Relaxed structures from a DFT study of gaseous WF5(OSiMe3); name: pentafluoro(trimethylsiloxo)tungsten

They can include metastable forms and fragments. An ion may have rearranged or come apart. Learned potentials proposed many of the starting structures.

The neutral form of WF5(OSiMe3) (3 C, 5 F, 9 H, 1 O, 1 Si and 1 W atoms, singlet), relaxed in ωB97X-D3(BJ):
20
pbc="F F F"
W -1.703 1.711 -0.973
F -3.101 0.837 -0.128
F -2.968 2.828 -1.755
F -0.396 2.669 -1.868
F -1.604 2.906 0.437
F -1.893 0.6 -2.444
C 1.946 0.378 1.206
Si 0.597 -0.567 0.354
C 1.186 -1.486 -1.146
C -0.396 -1.624 1.51
O -0.485 0.607 -0.23
H 1.541 0.983 2.032
H 2.698 -0.311 1.623
H 2.456 1.055 0.502
H 1.704 -0.809 -1.844
H 0.342 -1.949 -1.681
H 1.889 -2.284 -0.859
H -1.24 -2.097 0.984
H 0.23 -2.422 1.939
H -0.802 -1.025 2.34

The cation of WF5(OSiMe3) (3 C, 5 F, 9 H, 1 O, 1 Si and 1 W atoms, charge +1, doublet), relaxed in ωB97X-D3(BJ):
20
pbc="F F F"
W -0.965 1.567 -1.816
F -1.425 2.56 -0.335
F -0.995 3.052 -2.861
F -0.45 0.524 -3.227
F 0.818 1.904 -1.423
F -2.717 1.192 -2.132
C 0.596 0.825 1.745
Si 0.087 -0.804 0.347
C 1.755 -1.233 -0.277
C -0.859 -1.923 1.443
O -0.82 0.053 -0.671
H -0.426 1.145 1.986
H 1.144 0.245 2.498
H 1.176 1.452 1.056
H 2.235 -0.382 -0.783
H 1.621 -2.043 -1.018
H 2.404 -1.608 0.528
H -1.206 -2.768 0.82
H -0.229 -2.327 2.249
H -1.745 -1.431 1.87

The anion of WF5(OSiMe3) (3 C, 5 F, 9 H, 1 O, 1 Si and 1 W atoms, charge -1, doublet), relaxed in ωB97X-D3(BJ):
20
pbc="F F F"
W -1.598 1.691 -0.948
F -3.426 1.551 -0.378
F -2.061 3.025 -2.191
F 0.246 1.871 -1.554
F -1.303 3.075 0.364
F -1.921 0.371 -2.326
C 1.709 0.532 1.087
Si 0.344 -0.556 0.424
C 0.829 -1.33 -1.201
C -0.063 -1.897 1.671
O -1.016 0.351 0.226
H 1.414 0.982 2.048
H 2.642 -0.038 1.237
H 1.897 1.347 0.372
H 1.068 -0.539 -1.927
H -0.01 -1.915 -1.611
H 1.703 -1.994 -1.085
H -0.882 -2.534 1.3
H 0.813 -2.538 1.865
H -0.385 -1.454 2.628

The neutral form of WF4(OSiMe3) (3 C, 4 F, 9 H, 1 O, 1 Si and 1 W atoms, doublet), relaxed in ωB97X-D3(BJ):
19
pbc="F F F"
W -0.429 1.436 2.078
F -2.163 1.69 2.795
F -0.398 3.276 1.786
F 0.022 0.683 3.721
F 1.447 1.484 1.731
C 0.729 0.905 -1.588
Si -0.057 -0.444 -0.59
C 1.177 -1.579 0.199
C -1.411 -1.335 -1.488
O -0.848 0.353 0.716
H 1.463 1.457 -0.98
H 1.254 0.482 -2.459
H -0.025 1.617 -1.96
H 1.731 -2.139 -0.572
H 0.684 -2.309 0.859
H 1.905 -1.004 0.792
H -1.001 -1.883 -2.352
H -2.169 -0.629 -1.86
H -1.91 -2.062 -0.829

The cation of WF4(OSiMe3) (3 C, 4 F, 9 H, 1 O, 1 Si and 1 W atoms, charge +1, singlet), relaxed in ωB97X-D3(BJ):
19
pbc="F F F"
W -0.524 1.494 2.189
F -2.047 0.801 2.906
F -1.563 2.884 1.638
F 0.352 0.611 3.52
F 0.836 2.704 2.27
C 0.994 0.755 -1.796
Si 0.162 -0.48 -0.716
C 1.237 -1.766 0.042
C -1.525 -1.011 -1.218
O -0.226 0.567 0.773
H 1.908 1.157 -1.332
H 1.292 0.26 -2.736
H 0.324 1.587 -2.059
H 1.553 -2.471 -0.746
H 0.703 -2.348 0.81
H 2.148 -1.335 0.483
H -1.441 -1.654 -2.111
H -2.162 -0.155 -1.487
H -2.022 -1.6 -0.433

The anion of WF4(OSiMe3) (3 C, 4 F, 9 H, 1 O, 1 Si and 1 W atoms, charge -1, triplet), relaxed in ωB97X-D3(BJ):
19
pbc="F F F"
W -0.443 1.49 2.146
F -2.284 1.706 2.878
F -0.368 3.366 1.815
F 0.103 0.685 3.785
F 1.45 1.311 1.452
C 0.717 0.905 -1.576
Si -0.101 -0.366 -0.475
C 1.154 -1.564 0.223
C -1.334 -1.339 -1.511
O -0.988 0.347 0.717
H 1.437 1.489 -0.984
H 1.246 0.421 -2.415
H -0.034 1.594 -1.996
H 1.69 -2.092 -0.584
H 0.658 -2.318 0.857
H 1.879 -1.012 0.839
H -0.834 -1.858 -2.346
H -2.101 -0.669 -1.931
H -1.848 -2.095 -0.894
